Relaxed surfaces of LiNbO3 (R-3)

Miller indices refer to the conventional cell with roughly a = 5.2 Å, c = 14.4 Å. A slab's termination, or an adsorbate's site, needn't be the most stable one. Unless it was free, the lattice is the bulk crystal's, which may come from another functional.

A (0001) slab (6 Li, 6 Nb and 18 O atoms), relaxed in r2SCAN:
30
Lattice="5.1979 0 0 -2.599 4.5015 0 0 0 28.3976" pbc="T T F"
Li 0 0 7.949
O 3.33 0.047 8.379
O 0.975 1.594 8.379
O 3.492 2.86 8.379
Nb 0 3.001 9.15
Nb 2.599 1.501 9.745
O -0.908 1.692 10.562
O 1.587 2.87 10.562
O -0.68 4.441 10.562
Li 0 0 11.518
Li 0 3.001 12.166
O 3.624 0.124 13.094
O 0.894 1.302 13.094
O 3.279 3.076 13.094
Nb 2.599 1.501 13.867
Nb 0 0 14.531
O 1.705 0.199 15.304
O 4.173 1.377 15.304
O 1.919 2.926 15.304
Li 0 3.001 16.232
Li 2.599 1.501 16.88
O 0.68 1.561 17.836
O -1.587 3.132 17.836
O 0.908 4.31 17.836
Nb 0 0 18.653
Nb 0 3.001 19.247
O -0.731 1.453 20.019
O 1.706 3.142 20.019
O -0.975 4.408 20.019
Li 2.599 1.501 20.449

A (0001) slab (10 Li, 10 Nb and 30 O atoms), relaxed in r2SCAN with the first 20 atoms held:
50
Lattice="5.1979 0 0 -2.599 4.5015 0 0 0 37.9281" pbc="T T F"
Nb 0 0 14.513
O 1.69 0.209 15.298
O 4.172 1.359 15.298
O 1.935 2.933 15.298
Li 0 3.001 16.242
Li 2.599 1.501 16.92
O 0.664 1.568 17.865
O -1.573 3.143 17.865
O 0.909 4.292 17.865
Nb 0 0 18.65
Nb 0 3.001 19.278
O -0.664 1.433 20.063
O 1.69 3.21 20.063
O -1.026 4.36 20.063
Li 2.599 1.501 21.008
Li 0 0 21.686
O 3.262 0.068 22.63
O 1.026 1.642 22.63
O 3.508 2.792 22.63
Nb 0 3.001 23.415
Li 0 0 7.935
O 3.33 0.048 8.366
O 0.975 1.594 8.366
O 3.492 2.86 8.366
Nb 0 3.001 9.137
Nb 2.599 1.501 9.734
O -0.907 1.692 10.549
O 1.587 2.87 10.549
O -0.68 4.441 10.549
Li 0 0 11.496
Li 0 3.001 12.152
O 3.62 0.124 13.08
O 0.897 1.304 13.08
O 3.28 3.073 13.08
Nb 2.599 1.501 13.86
Nb 2.599 1.501 24.068
O -0.897 1.697 24.848
O 1.578 2.877 24.848
O -0.681 4.43 24.848
Li 0 0 25.776
Li 0 3.001 26.432
O 3.611 0.131 27.379
O 0.907 1.309 27.379
O 3.279 3.062 27.379
Nb 2.599 1.501 28.194
Nb 0 0 28.791
O 1.706 0.141 29.562
O 4.222 1.407 29.562
O 1.868 2.953 29.562
Li 0 3.001 29.993
